Relaxed structures from a DFT study of the reaction N-GaMe2* + NH3 → N-GaMe(NH2)* + CH4 (co-reactant's ligand exchange; following N-H* + GaMe3 → N-GaMe2* + CH4; the grafted Ga is bonded to one N and one NH2 of the surface) on β-Si3N4(0001) with 6.0 NH2 and 6.0 NH per nm²

They can include metastable forms and reference structures, such as a clean host or a free molecule. Learned potentials proposed many of the starting structures, and made any amorphous part.

A slab (C2GaH53N70Si45), relaxed in r2SCAN+rVV10 with the first 60 atoms held:
171
Lattice="13.1581 0 0 -6.5791 11.3953 0 0 0 25" pbc="T T F"
H 10.907 0.976 6
H 6.859 1.361 6
H 1.971 1.461 6
H 4.328 4.775 6
H 0.28 5.159 6
H 8.55 5.26 6
H -2.251 8.573 6
H 6.859 8.958 6
H 1.971 9.058 6
H 4.546 1.866 6.36
H -0.657 2.727 6.36
H 9.269 3.005 6.359
H -2.033 5.664 6.36
H 5.922 6.525 6.36
H 2.689 6.803 6.359
H 4.546 9.463 6.36
H -0.657 10.323 6.36
H -3.89 10.602 6.359
N 8.772 0 7.197
Si 10.487 0.212 7.197
Si 7.731 1.379 7.197
Si 1.52 2.207 7.197
N -0.203 2.392 7.197
N 4.609 2.426 7.197
N 8.752 2.779 7.197
N 2.193 3.798 7.197
Si 3.908 4.011 7.197
Si 1.152 5.177 7.197
Si 8.099 6.006 7.197
N -1.97 6.225 7.197
N 6.376 6.191 7.197
N 2.173 6.577 7.197
N -4.386 7.597 7.197
Si -2.672 7.809 7.197
Si 7.731 8.975 7.197
Si 1.52 9.804 7.197
N -0.203 9.989 7.197
N 4.609 10.023 7.197
N -4.406 10.375 7.197
N 4.386 0 8.649
N 10.985 1.02 8.649
N 1.97 1.372 8.649
N 6.783 1.406 8.649
Si 5.059 1.591 8.649
Si -1.152 2.42 8.649
Si 9.251 3.586 8.649
N -2.193 3.799 8.649
N 4.406 4.818 8.649
N 0.203 5.205 8.649
N 8.549 5.171 8.649
Si -1.52 5.389 8.649
Si 5.427 6.218 8.649
Si 2.672 7.384 8.649
N 4.386 7.597 8.649
N -2.173 8.617 8.649
N 1.97 8.969 8.649
N 6.782 9.003 8.649
Si 5.059 9.188 8.649
Si -1.152 10.017 8.649
Si -3.908 11.183 8.649
N 8.778 0 10.129
Si 10.507 0.188 10.105
Si 7.747 1.391 10.098
Si 1.506 2.213 10.096
N -0.217 2.397 10.089
N 4.62 2.416 10.088
N 8.762 2.795 10.094
N 2.195 3.802 10.128
Si 3.916 3.999 10.098
Si 1.16 5.19 10.099
Si 8.087 6.012 10.1
N -1.964 6.213 10.093
N 6.361 6.192 10.093
N 2.187 6.589 10.094
N 8.763 7.605 10.135
Si -2.672 7.799 10.101
Si 7.718 8.994 10.124
Si 1.511 9.808 10.089
N -0.212 9.987 10.088
N 4.62 9.994 10.132
N -4.406 10.389 10.089
N 1.963 1.383 11.544
Si 5.084 1.578 11.535
Si -1.163 2.408 11.548
Si 2.683 7.396 11.547
N 1.954 8.968 11.543
Si -1.165 10.001 11.54
Si -3.897 11.21 11.529
N 11.004 0.993 11.551
N 6.802 1.425 11.552
Si 9.251 3.609 11.554
N -2.188 3.802 11.643
N 4.422 4.792 11.555
N 0.223 5.232 11.557
N 8.535 5.181 11.554
Si -1.5 5.39 11.555
Si 5.42 6.207 11.552
N -2.16 8.595 11.552
N 6.795 9.041 11.608
N -2.181 11.394 11.611
N 4.393 7.594 11.665
Si 5.061 9.207 11.662
N 4.56 2.415 12.922
N -0.136 2.453 12.912
N 8.763 2.744 12.94
N 6.434 6.22 12.929
N -2.005 6.256 12.94
N 2.208 6.51 12.942
N -0.158 10.034 12.92
N -4.356 10.351 12.912
Si 10.504 0.218 13.028
Si 7.734 1.386 13.01
Si 1.548 2.206 13.009
Si 3.911 3.989 13.004
Si 1.157 5.153 13.014
Si 8.132 6.021 13.016
Si -2.671 7.83 13.023
Si 1.532 9.85 12.96
Si 7.779 9.004 13.054
N 4.513 10.008 13.084
N 8.779 0.02 13.17
N 2.207 3.795 13.176
N -4.375 7.605 13.168
H 4.126 1.785 13.596
H 9.554 2.641 13.583
H -0.464 3.148 13.583
H -2.426 5.626 13.623
H 3.005 6.397 13.572
H 6.023 6.81 13.643
H -3.624 10.35 13.618
H -0.52 10.676 13.621
H 1.777 7.92 14.195
N 10.929 1.267 14.335
N 2.097 1.375 14.422
H 11.908 1.513 14.381
N 4.39 4.831 14.419
N 0.16 5.095 14.421
N 8.687 5.197 14.425
N -2.237 8.727 14.432
N 1.971 8.908 14.388
N 6.751 1.356 14.451
H 6.045 2.085 14.469
H -0.523 5.829 14.547
H 1.785 0.426 14.57
H 8.423 4.232 14.554
H 5.377 4.966 14.575
N 7.062 9.192 14.599
H -1.264 8.862 14.662
H 6.412 9.96 14.697
Ga 3.936 9.243 14.821
H 6.746 8.403 15.137
H 10.598 0.968 15.237
H -2.793 8.511 15.248
H 1.391 9.217 15.181
H 7.346 1.451 15.269
H 2.028 1.918 15.272
H 3.912 4.579 15.272
H 0.646 4.885 15.281
H 8.657 5.726 15.284
H 5.228 6.901 15.294
C 4.61 7.644 15.783
H -0.186 10.981 15.86
H 3.739 7.11 16.176
H 2.853 11.235 16.197
N 0.054 10.17 16.429
C 3.639 10.492 16.363
H 5.156 8.041 16.645
H 4.537 11 16.725
H -0.802 9.858 16.874
H 3.298 9.838 17.173
H 0.666 10.499 17.168

A slab (C2GaH53N70Si45), relaxed in r2SCAN+rVV10 with the first 60 atoms held:
171
Lattice="13.1581 0 0 -6.5791 11.3953 0 0 0 25" pbc="T T F"
H 10.907 0.976 6
H 6.859 1.361 6
H 1.971 1.461 6
H 4.328 4.775 6
H 0.28 5.159 6
H 8.55 5.26 6
H -2.251 8.573 6
H 6.859 8.958 6
H 1.971 9.058 6
H 4.546 1.866 6.36
H -0.657 2.727 6.36
H 9.269 3.005 6.359
H -2.033 5.664 6.36
H 5.922 6.525 6.36
H 2.689 6.803 6.359
H 4.546 9.463 6.36
H -0.657 10.323 6.36
H -3.89 10.602 6.359
N 8.772 0 7.197
Si 10.487 0.212 7.197
Si 7.731 1.379 7.197
Si 1.52 2.207 7.197
N -0.203 2.392 7.197
N 4.609 2.426 7.197
N 8.752 2.779 7.197
N 2.193 3.798 7.197
Si 3.908 4.011 7.197
Si 1.152 5.177 7.197
Si 8.099 6.006 7.197
N -1.97 6.225 7.197
N 6.376 6.191 7.197
N 2.173 6.577 7.197
N -4.386 7.597 7.197
Si -2.672 7.809 7.197
Si 7.731 8.975 7.197
Si 1.52 9.804 7.197
N -0.203 9.989 7.197
N 4.609 10.023 7.197
N -4.406 10.375 7.197
N 4.386 0 8.649
N 10.985 1.02 8.649
N 1.97 1.372 8.649
N 6.783 1.406 8.649
Si 5.059 1.591 8.649
Si -1.152 2.42 8.649
Si 9.251 3.586 8.649
N -2.193 3.799 8.649
N 4.406 4.818 8.649
N 0.203 5.205 8.649
N 8.549 5.171 8.649
Si -1.52 5.389 8.649
Si 5.427 6.218 8.649
Si 2.672 7.384 8.649
N 4.386 7.597 8.649
N -2.173 8.617 8.649
N 1.97 8.969 8.649
N 6.782 9.003 8.649
Si 5.059 9.188 8.649
Si -1.152 10.017 8.649
Si -3.908 11.183 8.649
N 8.778 -0.001 10.129
Si 10.507 0.188 10.105
Si 7.747 1.391 10.097
Si 1.506 2.213 10.096
N -0.217 2.397 10.089
N 4.62 2.416 10.088
N 8.762 2.795 10.094
N 2.195 3.802 10.128
Si 3.916 3.999 10.098
Si 1.16 5.19 10.099
Si 8.087 6.012 10.1
N -1.964 6.213 10.093
N 6.361 6.192 10.094
N 2.187 6.589 10.094
N 8.763 7.605 10.134
Si -2.672 7.799 10.101
Si 7.717 8.994 10.124
Si 1.511 9.808 10.089
N -0.212 9.986 10.088
N 4.62 9.994 10.132
N -4.406 10.389 10.089
N 1.963 1.384 11.544
Si 5.084 1.578 11.534
Si -1.162 2.408 11.548
Si 2.683 7.397 11.547
N 1.954 8.969 11.543
Si -1.165 10.001 11.54
Si -3.898 11.21 11.53
N 11.003 0.993 11.551
N 6.802 1.425 11.552
Si 9.251 3.61 11.553
N -2.187 3.802 11.643
N 4.422 4.792 11.555
N 0.223 5.232 11.557
N 8.536 5.182 11.553
Si -1.5 5.39 11.556
Si 5.42 6.207 11.552
N -2.16 8.595 11.552
N 6.795 9.04 11.608
N -2.181 11.394 11.611
N 4.393 7.594 11.666
Si 5.061 9.206 11.662
N 4.561 2.415 12.921
N -0.136 2.452 12.913
N 8.762 2.744 12.939
N 6.435 6.218 12.929
N -2.004 6.257 12.941
N 2.209 6.511 12.942
N -0.159 10.035 12.92
N -4.358 10.351 12.913
Si 10.503 0.218 13.027
Si 7.734 1.386 13.009
Si 1.549 2.206 13.009
Si 3.912 3.988 13.004
Si 1.158 5.153 13.014
Si 8.132 6.021 13.016
Si -2.67 7.83 13.024
Si 1.531 9.851 12.96
Si 7.778 9.002 13.054
N 4.512 10.008 13.084
N 8.778 0.02 13.17
N 2.208 3.795 13.176
N -4.375 7.604 13.168
H 4.13 1.786 13.598
H 9.553 2.641 13.583
H -0.464 3.146 13.584
H -2.426 5.627 13.622
H 3.005 6.399 13.572
H 6.022 6.801 13.647
H -3.627 10.353 13.621
H -0.522 10.674 13.621
H 1.775 7.92 14.194
N 10.928 1.266 14.335
N 2.098 1.377 14.423
H 11.907 1.51 14.385
N 4.392 4.825 14.422
N 0.162 5.095 14.422
N 8.688 5.197 14.425
N -2.237 8.729 14.432
N 1.968 8.909 14.388
N 6.753 1.357 14.453
H 6.054 2.091 14.479
H -0.524 5.826 14.547
H 1.783 0.43 14.577
H 8.427 4.231 14.556
H 5.38 4.948 14.584
N 7.06 9.187 14.599
H -1.264 8.863 14.664
H 6.407 9.953 14.697
Ga 3.932 9.244 14.821
H 6.747 8.395 15.135
H 10.593 0.968 15.237
H -2.795 8.517 15.247
H 1.389 9.217 15.181
H 7.352 1.441 15.268
H 2.037 1.924 15.27
H 3.905 4.582 15.271
H 0.648 4.888 15.283
H 8.666 5.726 15.284
H 5.195 6.888 15.282
C 4.601 7.644 15.781
H -0.193 10.985 15.862
H 3.728 7.127 16.191
H 2.85 11.237 16.197
N 0.051 10.178 16.434
C 3.633 10.492 16.364
H 5.169 8.033 16.632
H 4.531 10.997 16.729
H -0.8 9.868 16.888
H 3.288 9.838 17.172
H 0.667 10.513 17.167

A slab (C2GaH53N70Si45), relaxed in r2SCAN+rVV10 with the first 60 atoms held:
171
Lattice="13.1581 0 0 -6.5791 11.3953 0 0 0 25" pbc="T T F"
H 10.907 0.976 6
H 6.859 1.361 6
H 1.971 1.461 6
H 4.328 4.775 6
H 0.28 5.159 6
H 8.55 5.26 6
H -2.251 8.573 6
H 6.859 8.958 6
H 1.971 9.058 6
H 4.546 1.866 6.36
H -0.657 2.727 6.36
H 9.269 3.005 6.359
H -2.033 5.664 6.36
H 5.922 6.525 6.36
H 2.689 6.803 6.359
H 4.546 9.463 6.36
H -0.657 10.323 6.36
H -3.89 10.602 6.359
N 8.772 0 7.197
Si 10.487 0.212 7.197
Si 7.731 1.379 7.197
Si 1.52 2.207 7.197
N -0.203 2.392 7.197
N 4.609 2.426 7.197
N 8.752 2.779 7.197
N 2.193 3.798 7.197
Si 3.908 4.011 7.197
Si 1.152 5.177 7.197
Si 8.099 6.006 7.197
N -1.97 6.225 7.197
N 6.376 6.191 7.197
N 2.173 6.577 7.197
N -4.386 7.597 7.197
Si -2.672 7.809 7.197
Si 7.731 8.975 7.197
Si 1.52 9.804 7.197
N -0.203 9.989 7.197
N 4.609 10.023 7.197
N -4.406 10.375 7.197
N 4.386 0 8.649
N 10.985 1.02 8.649
N 1.97 1.372 8.649
N 6.783 1.406 8.649
Si 5.059 1.591 8.649
Si -1.152 2.42 8.649
Si 9.251 3.586 8.649
N -2.193 3.799 8.649
N 4.406 4.818 8.649
N 0.203 5.205 8.649
N 8.549 5.171 8.649
Si -1.52 5.389 8.649
Si 5.427 6.218 8.649
Si 2.672 7.384 8.649
N 4.386 7.597 8.649
N -2.173 8.617 8.649
N 1.97 8.969 8.649
N 6.782 9.003 8.649
Si 5.059 9.188 8.649
Si -1.152 10.017 8.649
Si -3.908 11.183 8.649
N 8.78 -0.001 10.116
Si 10.506 0.188 10.101
Si 7.747 1.389 10.096
Si 1.504 2.213 10.096
N -0.219 2.399 10.091
N 4.619 2.416 10.086
N 8.76 2.796 10.096
N 2.194 3.802 10.127
Si 3.915 3.999 10.097
Si 1.159 5.19 10.1
Si 8.086 6.01 10.1
N -1.967 6.213 10.095
N 6.361 6.193 10.094
N 2.185 6.589 10.094
N 8.761 7.604 10.133
Si -2.676 7.799 10.1
Si 7.717 8.993 10.123
Si 1.516 9.809 10.088
N -0.21 9.985 10.094
N 4.623 9.995 10.13
N -4.406 10.389 10.09
N 10.997 0.996 11.546
N 1.961 1.384 11.543
N 6.804 1.412 11.543
Si 5.09 1.578 11.532
Si 2.683 7.398 11.547
N 1.972 8.975 11.537
Si -1.168 10 11.54
Si -3.897 11.213 11.528
Si -1.167 2.406 11.551
Si 9.24 3.605 11.562
N 4.414 4.799 11.551
N 0.218 5.23 11.557
N 8.535 5.183 11.556
Si -1.505 5.386 11.556
Si 5.417 6.209 11.551
N -2.175 8.599 11.554
N 6.794 9.041 11.607
N -2.182 11.394 11.614
N 10.962 3.8 11.652
N 4.393 7.596 11.668
Si 5.06 9.21 11.66
N -0.139 2.439 12.915
N 4.547 2.424 12.902
N 6.431 6.216 12.93
N -2.002 6.257 12.945
N 2.198 6.518 12.945
N -0.154 9.99 12.917
N -4.361 10.353 12.912
Si 10.495 0.223 13.021
Si 7.725 1.379 13.02
Si 1.547 2.208 13.007
N 8.732 2.753 12.954
Si 3.905 3.994 12.998
Si 1.151 5.156 13.015
Si 8.127 6.019 13.018
Si -2.68 7.823 13.019
Si 1.538 9.842 12.96
N 8.772 0.012 13.142
Si 7.774 9.005 13.052
N 4.523 10.019 13.083
N 2.201 3.799 13.175
N -4.381 7.607 13.163
H 4.154 1.805 13.607
H 9.522 2.651 13.599
H -0.475 3.12 13.595
H -2.435 5.627 13.621
H 2.993 6.407 13.577
H 6.014 6.796 13.649
H -3.66 10.411 13.643
H -0.666 10.139 13.775
H 1.776 7.938 14.247
N 10.895 1.283 14.325
N 2.098 1.381 14.428
H 11.876 1.492 14.439
N 4.383 4.825 14.419
N 0.155 5.089 14.424
N 8.69 5.21 14.432
N 1.983 8.929 14.403
H 6.076 0.755 14.539
N 6.806 1.458 14.492
N -2.222 8.692 14.459
H 1.737 0.454 14.602
H 6.315 2.344 14.556
H 8.442 4.244 14.584
H 5.369 4.958 14.585
H -0.545 5.804 14.552
N 7.074 9.193 14.606
H 6.429 9.964 14.714
H -1.293 8.534 14.828
Ga 3.962 9.253 14.82
H 6.753 8.401 15.138
H 10.478 1.039 15.208
H -2.903 8.583 15.2
H 1.431 9.284 15.198
H 2.04 1.947 15.264
H 3.895 4.581 15.268
H 0.637 4.873 15.284
H 8.685 5.751 15.284
H 5.221 6.883 15.278
C 4.618 7.637 15.768
H 3.742 7.116 16.168
H 0.559 11.313 16.15
H 2.958 11.245 16.265
C 3.746 10.498 16.373
N 0.322 10.384 16.5
H 5.174 8.024 16.628
H -0.669 10.402 16.716
H 4.67 11.004 16.666
H 3.463 9.848 17.21
H 0.811 10.272 17.381

A slab (C2GaH53N70Si45), relaxed in r2SCAN+rVV10 with the first 60 atoms held:
171
Lattice="13.1581 0 0 -6.5791 11.3953 0 0 0 25" pbc="T T F"
H 10.907 0.976 6
H 6.859 1.361 6
H 1.971 1.461 6
H 4.328 4.775 6
H 0.28 5.159 6
H 8.55 5.26 6
H -2.251 8.573 6
H 6.859 8.958 6
H 1.971 9.058 6
H 4.546 1.866 6.36
H -0.657 2.727 6.36
H 9.268 3.005 6.359
H -2.033 5.664 6.36
H 5.922 6.525 6.36
H 2.69 6.803 6.359
H 4.546 9.463 6.36
H -0.657 10.323 6.36
H -3.89 10.602 6.359
N 8.772 0 7.197
Si 10.487 0.212 7.197
Si 7.731 1.378 7.197
Si 1.52 2.207 7.197
N -0.203 2.392 7.197
N 4.609 2.426 7.197
N 8.752 2.779 7.197
N 2.193 3.798 7.197
Si 3.908 4.011 7.197
Si 1.152 5.177 7.197
Si 8.099 6.006 7.197
N -1.97 6.225 7.197
N 6.376 6.19 7.197
N 2.173 6.577 7.197
N -4.386 7.597 7.197
Si -2.672 7.809 7.197
Si 7.731 8.975 7.197
Si 1.52 9.804 7.197
N -0.203 9.989 7.197
N 4.609 10.023 7.197
N -4.406 10.375 7.197
N 4.386 0 8.649
N 10.985 1.02 8.649
N 1.97 1.372 8.649
N 6.782 1.406 8.649
Si 5.059 1.591 8.649
Si -1.152 2.42 8.649
Si 9.251 3.586 8.649
N -2.193 3.798 8.649
N 4.406 4.818 8.649
N 0.203 5.205 8.649
N 8.549 5.171 8.649
Si -1.52 5.39 8.649
Si 5.427 6.218 8.649
Si 2.672 7.384 8.649
N 4.386 7.597 8.649
N -2.173 8.617 8.649
N 1.97 8.969 8.649
N 6.782 9.003 8.649
Si 5.059 9.188 8.649
Si -1.152 10.017 8.649
Si -3.908 11.183 8.649
N 8.778 -0.001 10.129
Si 10.507 0.188 10.105
Si 7.746 1.391 10.097
Si 1.506 2.213 10.096
N -0.217 2.397 10.089
N 4.619 2.416 10.088
N 8.761 2.795 10.094
N 2.195 3.802 10.128
Si 3.916 3.999 10.099
Si 1.16 5.19 10.1
Si 8.087 6.012 10.1
N -1.965 6.213 10.094
N 6.361 6.192 10.094
N 2.187 6.589 10.094
N 8.763 7.606 10.135
Si -2.672 7.799 10.102
Si 7.717 8.994 10.124
Si 1.511 9.808 10.089
N -0.212 9.987 10.088
N 4.62 9.994 10.132
N -4.406 10.389 10.09
N 1.963 1.384 11.544
Si 5.084 1.578 11.535
Si -1.163 2.408 11.549
Si 2.683 7.396 11.547
N 1.954 8.968 11.543
Si -1.165 10.001 11.54
Si -3.897 11.21 11.53
N 4.398 -0.001 11.612
N 11.003 0.994 11.551
N 6.801 1.425 11.552
Si 9.25 3.61 11.554
N -2.188 3.802 11.644
N 4.421 4.792 11.555
N 0.223 5.232 11.557
N 8.535 5.182 11.554
Si -1.501 5.39 11.556
Si 5.419 6.207 11.552
N -2.16 8.595 11.552
N 6.794 9.041 11.608
N 4.392 7.594 11.666
Si 5.061 9.207 11.662
N 4.562 2.416 12.922
N -0.136 2.451 12.913
N 8.76 2.744 12.94
N 6.434 6.219 12.93
N -2.005 6.257 12.941
N 2.208 6.51 12.943
N -0.159 10.034 12.921
N -4.358 10.351 12.913
Si 10.503 0.218 13.028
Si 7.733 1.386 13.009
Si 1.549 2.206 13.009
Si 3.912 3.989 13.004
Si 1.156 5.152 13.014
Si 8.132 6.021 13.016
Si -2.671 7.831 13.024
Si 1.531 9.851 12.96
Si 7.778 9.003 13.054
N 4.512 10.009 13.085
N 8.778 0.02 13.17
N 2.208 3.795 13.176
N -4.375 7.605 13.168
H 4.132 1.786 13.599
H 9.551 2.641 13.584
H -0.464 3.145 13.585
H -2.429 5.626 13.622
H 3.005 6.397 13.572
H 6.022 6.803 13.647
H -3.628 10.353 13.621
H -0.519 10.679 13.619
H 1.779 7.919 14.19
N 10.927 1.268 14.334
N 2.099 1.378 14.423
H 11.906 1.512 14.385
N 4.39 4.828 14.422
N 0.159 5.093 14.421
N 8.688 5.197 14.425
N -2.238 8.728 14.433
N 1.97 8.908 14.387
N 6.75 1.35 14.451
H 6.055 2.087 14.486
H -0.527 5.824 14.543
H 1.781 0.431 14.58
H 8.427 4.232 14.556
H 5.377 4.952 14.586
N 7.06 9.188 14.599
H -1.264 8.864 14.663
H 6.406 9.953 14.695
Ga 3.932 9.246 14.822
H 6.747 8.397 15.135
H 10.591 0.973 15.236
H -2.793 8.512 15.249
H 1.388 9.212 15.18
H 7.347 1.415 15.27
H 2.038 1.926 15.27
H 3.901 4.586 15.271
H 0.645 4.889 15.282
H 8.667 5.727 15.285
H 5.197 6.89 15.287
C 4.607 7.649 15.785
H -0.223 10.958 15.871
H 3.735 7.136 16.204
H 2.854 11.242 16.197
N 0.054 10.16 16.441
C 3.636 10.495 16.364
H 5.18 8.043 16.631
H 4.535 10.998 16.728
H -0.778 9.837 16.922
H 3.29 9.842 17.174
H 0.686 10.511 17.152

A slab (CGaH49N70Si45), relaxed in r2SCAN+rVV10 with the first 60 atoms held:
166
Lattice="13.1581 0 0 -6.5791 11.3953 0 0 0 25" pbc="T T F"
H 10.907 0.976 6
H 6.859 1.361 6
H 1.971 1.461 6
H 4.328 4.775 6
H 0.28 5.159 6
H 8.55 5.26 6
H -2.251 8.573 6
H 6.859 8.958 6
H 1.971 9.058 6
H 4.546 1.866 6.36
H -0.657 2.727 6.36
H 9.269 3.005 6.359
H -2.033 5.664 6.36
H 5.922 6.525 6.36
H 2.689 6.803 6.359
H 4.546 9.463 6.36
H -0.657 10.323 6.36
H -3.89 10.602 6.359
N 8.772 0 7.197
Si 10.487 0.212 7.197
Si 7.731 1.379 7.197
Si 1.52 2.207 7.197
N -0.203 2.392 7.197
N 4.609 2.426 7.197
N 8.752 2.779 7.197
N 2.193 3.798 7.197
Si 3.908 4.011 7.197
Si 1.152 5.177 7.197
Si 8.099 6.006 7.197
N -1.97 6.225 7.197
N 6.376 6.191 7.197
N 2.173 6.577 7.197
N -4.386 7.597 7.197
Si -2.672 7.809 7.197
Si 7.731 8.975 7.197
Si 1.52 9.804 7.197
N -0.203 9.989 7.197
N 4.609 10.023 7.197
N -4.406 10.375 7.197
N 4.386 0 8.649
N 10.985 1.02 8.649
N 1.97 1.372 8.649
N 6.783 1.406 8.649
Si 5.059 1.591 8.649
Si -1.152 2.42 8.649
Si 9.251 3.586 8.649
N -2.193 3.799 8.649
N 4.406 4.818 8.649
N 0.203 5.205 8.649
N 8.549 5.171 8.649
Si -1.52 5.389 8.649
Si 5.427 6.218 8.649
Si 2.672 7.384 8.649
N 4.386 7.597 8.649
N -2.173 8.617 8.649
N 1.97 8.969 8.649
N 6.782 9.003 8.649
Si 5.059 9.188 8.649
Si -1.152 10.017 8.649
Si -3.908 11.183 8.649
Si 10.504 0.189 10.102
Si 7.746 1.392 10.097
Si 1.506 2.211 10.097
N -0.217 2.397 10.09
N 4.621 2.418 10.088
N 8.762 2.795 10.095
N 2.194 3.802 10.128
Si 3.915 4.001 10.1
Si 1.158 5.188 10.1
Si 8.086 6.012 10.101
N -1.965 6.212 10.093
N 6.358 6.192 10.1
N 2.183 6.589 10.094
N 8.765 7.604 10.128
Si -2.672 7.798 10.1
Si 7.721 8.992 10.123
Si 1.509 9.808 10.088
N -0.213 9.985 10.09
N 4.618 9.995 10.124
N -4.404 10.389 10.088
N 2.198 11.394 10.13
N 10.995 0.999 11.547
N 1.963 1.382 11.544
Si 5.087 1.575 11.533
Si -1.166 2.41 11.549
Si 2.679 7.395 11.546
N 1.952 8.968 11.544
Si -1.165 9.996 11.544
Si -3.895 11.208 11.53
N 6.804 1.423 11.551
Si 9.244 3.611 11.556
N -2.193 3.801 11.646
N 4.412 4.798 11.561
N 0.217 5.226 11.555
N 8.532 5.182 11.554
Si -1.507 5.39 11.557
Si 5.422 6.21 11.566
N -2.158 8.591 11.552
N 6.796 9.039 11.601
Si 5.067 9.203 11.641
N -2.178 11.391 11.61
N 4.387 7.595 11.667
N -0.144 2.437 12.919
N 4.558 2.412 12.916
N 8.749 2.748 12.944
N -2.007 6.255 12.943
N 2.183 6.519 12.942
N -0.16 10.027 12.934
N -4.352 10.351 12.913
Si 10.5 0.222 13.018
Si 7.725 1.388 13.016
Si 1.543 2.201 13.01
Si 3.904 3.979 12.998
Si 1.144 5.148 13.014
Si 8.118 6.02 13.019
N 6.421 6.208 12.95
Si -2.684 7.826 13.021
Si 1.53 9.858 12.952
N 4.514 10.017 13.046
N -4.385 7.602 13.145
Si 7.774 9.008 13.059
N 8.776 0.022 13.177
N 2.2 3.794 13.174
H 4.136 1.78 13.595
H 9.528 2.665 13.601
H -0.479 3.12 13.598
H -2.44 5.626 13.62
H 2.967 6.414 13.583
H -3.607 10.328 13.606
H -0.495 10.724 13.6
H 6.009 6.724 13.731
H 1.772 7.945 14.261
N 10.914 1.237 14.355
N 6.723 1.292 14.425
N 2.1 1.38 14.425
H 11.894 1.462 14.449
N 0.152 5.088 14.423
N 8.689 5.205 14.43
N -2.267 8.73 14.424
N 2.01 8.932 14.396
H 6.036 2.022 14.549
N 4.391 4.773 14.456
H -0.545 5.808 14.547
H 1.825 0.419 14.567
H 8.404 4.248 14.575
H 5.389 4.868 14.597
H -1.306 8.941 14.635
N 7.078 9.21 14.608
Ga 4.032 9.203 14.738
H 6.567 10.079 14.711
H 4.378 6.669 14.902
H 6.512 8.454 14.992
H 10.534 0.939 15.24
N 4.759 7.546 15.249
H -2.831 8.568 15.246
H 1.531 9.285 15.22
H 7.237 1.127 15.28
H 2.02 1.915 15.278
H 3.953 4.377 15.278
H 0.632 4.871 15.284
H 8.631 5.751 15.279
H 4.727 7.482 16.261
C 3.986 10.284 16.403
H 3.155 10.996 16.431
H 4.907 10.833 16.609
H 3.83 9.589 17.234
